Relaxed surfaces of Na3Pd2O4 (Cmcm)

Miller indices refer to the conventional cell with roughly a = 5.5 Å, b = 8.2 Å, c = 11.1 Å. A slab's termination, or an adsorbate's site, needn't be the most stable one. Unless it was free, the lattice is the bulk crystal's, which may come from another functional.

A (110) slab (24 Na, 32 O and 16 Pd atoms), relaxed in r2SCAN:
72
Lattice="4.959 0 0 0 10.9711 0 0 0 32.1429" pbc="T T F"
O 3.155 1.235 7.546
O 3.155 4.251 7.546
Na 0.887 0.688 7.594
Na 0.887 4.798 7.594
Na 0.151 8.228 8.084
O 1.74 6.719 8.549
O 1.74 9.737 8.549
Pd 3.904 2.743 8.581
Pd 3.296 5.503 9.027
Pd 3.296 10.954 9.027
Pd 2.618 8.228 9.541
O 4.757 1.23 9.617
O 4.757 4.256 9.617
Na 1.272 2.743 10.486
O 3.445 6.718 10.567
O 3.445 9.738 10.567
Na 0.963 6.094 10.738
Na 0.963 10.362 10.738
Na 3.98 0.671 12.055
Na 3.98 4.814 12.055
O 1.563 1.23 12.177
O 1.563 4.255 12.177
Na 3.661 8.228 12.304
O 0.207 6.712 13.134
O 0.207 9.744 13.134
Pd 2.252 2.743 13.303
Pd 1.642 0 13.733
Pd 1.642 5.486 13.733
Pd 1.031 8.228 14.162
O 3.075 1.229 14.328
O 3.075 4.257 14.328
Na 4.595 2.743 15.146
O 1.717 6.716 15.288
O 1.717 9.741 15.288
Na 4.25 6.134 15.383
Na 4.25 10.322 15.383
Na 2.308 0.649 16.759
Na 2.308 4.837 16.759
O 4.841 1.23 16.854
O 4.841 4.255 16.854
Na 1.962 8.228 16.996
O 3.483 6.714 17.814
O 3.483 9.742 17.814
Pd 0.568 2.743 17.981
Pd 4.916 0 18.409
Pd 4.916 5.485 18.409
Pd 4.306 8.228 18.839
O 1.391 1.227 19.008
O 1.391 4.259 19.008
Na 2.897 2.743 19.838
O 0.036 6.716 19.965
O 0.036 9.741 19.965
Na 2.577 6.157 20.087
Na 2.577 10.3 20.087
Na 0.636 0.609 21.404
Na 0.636 4.877 21.404
O 3.113 1.233 21.576
O 3.113 4.253 21.576
Na 0.327 8.228 21.656
O 1.801 6.715 22.524
O 1.801 9.741 22.524
Pd 3.94 2.743 22.601
Pd 3.261 0.017 23.116
Pd 3.261 5.468 23.116
O 4.818 1.234 23.594
O 4.818 4.252 23.594
Pd 2.653 8.228 23.561
Na 1.448 2.743 24.059
Na 0.712 6.173 24.548
Na 0.712 10.283 24.548
O 3.402 6.72 24.596
O 3.402 9.736 24.596

A (130) slab (36 Na, 48 O and 24 Pd atoms), relaxed in r2SCAN:
108
Lattice="9.4845 0 0 0 10.9711 0 0 0 29.6485" pbc="T T F"
O 4.278 1.314 7.66
O 4.278 4.171 7.66
Pd 5.511 2.743 8.096
Na 2.37 0.661 8.607
Na 8.399 2.743 8.61
Na 2.37 4.824 8.607
O 6.727 1.249 8.666
O 6.727 4.236 8.666
Pd 5.184 5.5 8.728
Pd 5.184 10.956 8.728
Na 8.154 5.996 8.987
O 3.617 6.723 9.012
O 3.617 9.734 9.012
Na 8.154 10.46 8.987
Pd 4.868 8.228 9.433
O 0.246 1.171 9.535
O 0.246 4.314 9.535
Na 2.065 8.228 9.451
O 6.09 6.733 9.966
O 6.09 9.724 9.966
Pd 1.289 2.743 10.335
Na 4.173 2.743 10.946
O 2.437 1.241 10.995
O 2.437 4.245 10.995
Pd 0.904 5.492 11.033
Pd 0.904 10.964 11.033
Na 7.18 0.63 11.099
Na 7.18 4.855 11.099
O 8.813 6.706 11.153
O 8.813 9.751 11.153
Na 3.993 6.129 11.356
Na 7.091 8.228 11.384
Na 3.993 10.328 11.356
Pd 0.497 8.228 11.779
O 5.188 1.233 12.327
O 5.188 4.253 12.327
O 1.629 6.702 12.449
O 1.629 9.755 12.449
Pd 6.352 2.743 12.962
Na 2.929 0.665 13.439
O 7.578 1.221 13.448
Na 9.295 2.743 13.38
O 7.578 4.265 13.448
Na 2.929 4.82 13.439
Pd 6.017 5.489 13.632
Pd 6.017 10.967 13.632
Na 9.15 6.092 13.713
Na 9.15 10.365 13.713
O 4.46 6.716 13.777
Na 2.724 8.228 13.788
O 4.46 9.74 13.777
Pd 5.684 8.228 14.277
O 0.896 1.241 14.709
O 0.896 4.244 14.709
O 6.834 6.727 14.938
O 6.834 9.73 14.938
Pd 2.046 2.743 15.371
Na 8.065 0.606 15.934
O 3.27 1.231 15.87
Na 5.006 2.743 15.86
O 3.27 4.255 15.87
Na 8.065 4.88 15.934
Pd 1.713 0.004 16.016
Pd 1.713 5.482 16.016
Na 4.802 6.15 16.209
O 0.152 6.706 16.199
O 0.152 9.751 16.199
Na 4.802 10.306 16.209
Na 7.92 8.228 16.267
Pd 1.377 8.228 16.685
O 6.1 1.216 17.199
O 6.1 4.269 17.199
O 2.542 6.718 17.32
O 2.542 9.738 17.32
Pd 7.232 2.743 17.869
Na 3.736 0.643 18.292
Na 0.639 2.743 18.262
Na 3.736 4.843 18.292
O 8.401 1.221 18.494
O 8.401 4.265 18.494
Na 0.55 6.116 18.548
Na 0.55 10.341 18.548
Pd 6.826 0.007 18.615
Pd 6.826 5.479 18.615
O 5.292 6.726 18.653
Na 3.556 8.228 18.7
O 5.292 9.73 18.653
Pd 6.441 8.228 19.314
O 1.64 1.247 19.681
O 1.64 4.238 19.681
O 7.483 6.657 20.113
O 7.483 9.8 20.113
Pd 2.861 2.743 20.216
Na 5.665 2.743 20.199
O 4.112 1.237 20.638
O 4.112 4.248 20.638
Na 9.061 0.511 20.66
Na 9.061 4.974 20.66
Pd 2.546 0.015 20.92
Pd 2.546 5.47 20.92
Na 5.359 6.147 21.041
O 1.003 6.734 20.981
Na 8.815 8.228 21.037
O 1.003 9.722 20.981
Na 5.359 10.31 21.041
Pd 2.218 8.228 21.552
O 3.45 6.8 21.989
O 3.45 9.657 21.989
